Relaxed structures: Fm-3m NaH(100) on P42/mnm SnO2(110)

2 cells of NaH(100) on 1 of SnO2(110), with [011] along [001]; the film is strained by −0.1% and −4.8% in the plane and +0.8% along its normal. The learned potential PET-MAD placed the film on the substrate, for up to three pairs of terminations. DFT then relaxed up to 6 Å on each side of the interface, with the rest of the substrate held and the rest of the film rigid, and the same atoms of each slab alone.

The interface (16 H, 16 Na, 24 O and 12 Sn atoms), relaxed in r2SCAN+rVV10:
68
Lattice="3.2048 0 0 0 6.7203 0 0 0 51.84" pbc="T T F"
O 3.204 0 6.618
O 1.602 2.111 7.791
O 1.602 4.6 7.788
Sn 1.602 6.716 7.783
Sn 3.204 3.356 8.053
O 0.001 6.716 9.231
O 3.204 3.359 10.046
O 1.603 1.313 11.324
O 1.602 5.403 11.325
Sn 0 6.718 11.277
Sn 1.602 3.358 11.366
O 0 3.36 12.623
O 0 0 13.371
Sn 1.602 0 14.677
O 1.602 2.054 14.677
Sn 0 3.36 14.677
O 1.602 4.666 14.677
O 0 0 15.983
O 0 3.36 16.731
Sn 0 0 18.037
O 1.602 1.306 18.037
Sn 1.602 3.36 18.037
O 1.602 5.414 18.037
O 0 3.36 19.343
O 0 0 20.091
Sn 1.602 0.002 21.4
O 1.601 2.054 21.396
Sn 3.204 3.368 21.381
O 1.601 4.674 21.371
O 3.204 6.711 22.725
O 3.201 3.412 23.41
Sn 1.597 3.39 24.724
Sn 3.2 0.026 24.784
O 1.598 1.323 24.768
O 1.598 5.435 24.848
O 3.199 3.274 26.033
H 3.201 0.121 26.645
Na 1.6 1.962 27.348
Na 3.173 4.745 27.815
H 1.57 3.681 28.55
H 3.137 1.687 30.702
Na 1.535 3.447 30.683
H 3.141 5.195 30.778
Na 1.535 0.07 30.886
H 1.535 0.081 33.202
Na 3.137 1.761 33.202
H 1.535 3.442 33.202
Na 3.137 5.122 33.202
Na 1.535 0.081 35.601
H 3.137 1.761 35.601
Na 1.535 3.442 35.601
H 3.137 5.122 35.601
H 1.535 0.081 37.999
Na 3.137 1.761 37.999
H 1.535 3.442 37.999
Na 3.137 5.122 37.999
Na 1.535 0.081 40.398
H 3.137 1.761 40.398
Na 1.535 3.442 40.398
H 3.137 5.122 40.398
H 1.542 0.09 42.779
Na 3.146 1.767 42.788
H 1.542 3.45 42.779
Na 3.146 5.128 42.788
Na 1.537 0.082 45.175
H 3.135 1.766 45.19
Na 1.537 3.442 45.175
H 3.135 5.126 45.19

The strained slab of Fm-3m NaH(100) alone (16 H and 16 Na atoms), relaxed in r2SCAN+rVV10:
32
Lattice="3.2048 0 0 0 6.7203 0 0 0 30.24" pbc="T T F"
H 1.518 0.067 6.735
Na 3.129 1.745 6.745
H 1.513 3.431 6.732
Na 3.136 5.102 6.746
Na 1.515 0.062 9.139
H 3.118 1.75 9.148
Na 1.513 3.425 9.143
H 3.118 5.108 9.146
H 1.513 0.064 11.521
Na 3.115 1.744 11.521
H 1.513 3.424 11.521
Na 3.115 5.104 11.521
Na 1.513 0.064 13.919
H 3.115 1.744 13.919
Na 1.513 3.424 13.919
H 3.115 5.104 13.919
H 1.513 0.064 16.318
Na 3.115 1.744 16.318
H 1.513 3.424 16.318
Na 3.115 5.104 16.318
Na 1.513 0.064 18.716
H 3.115 1.744 18.716
Na 1.513 3.424 18.716
H 3.115 5.104 18.716
H 1.52 0.072 21.098
Na 3.124 1.75 21.106
H 1.52 3.433 21.098
Na 3.124 5.11 21.106
Na 1.515 0.065 23.494
H 3.113 1.749 23.509
Na 1.515 3.425 23.494
H 3.113 5.109 23.509
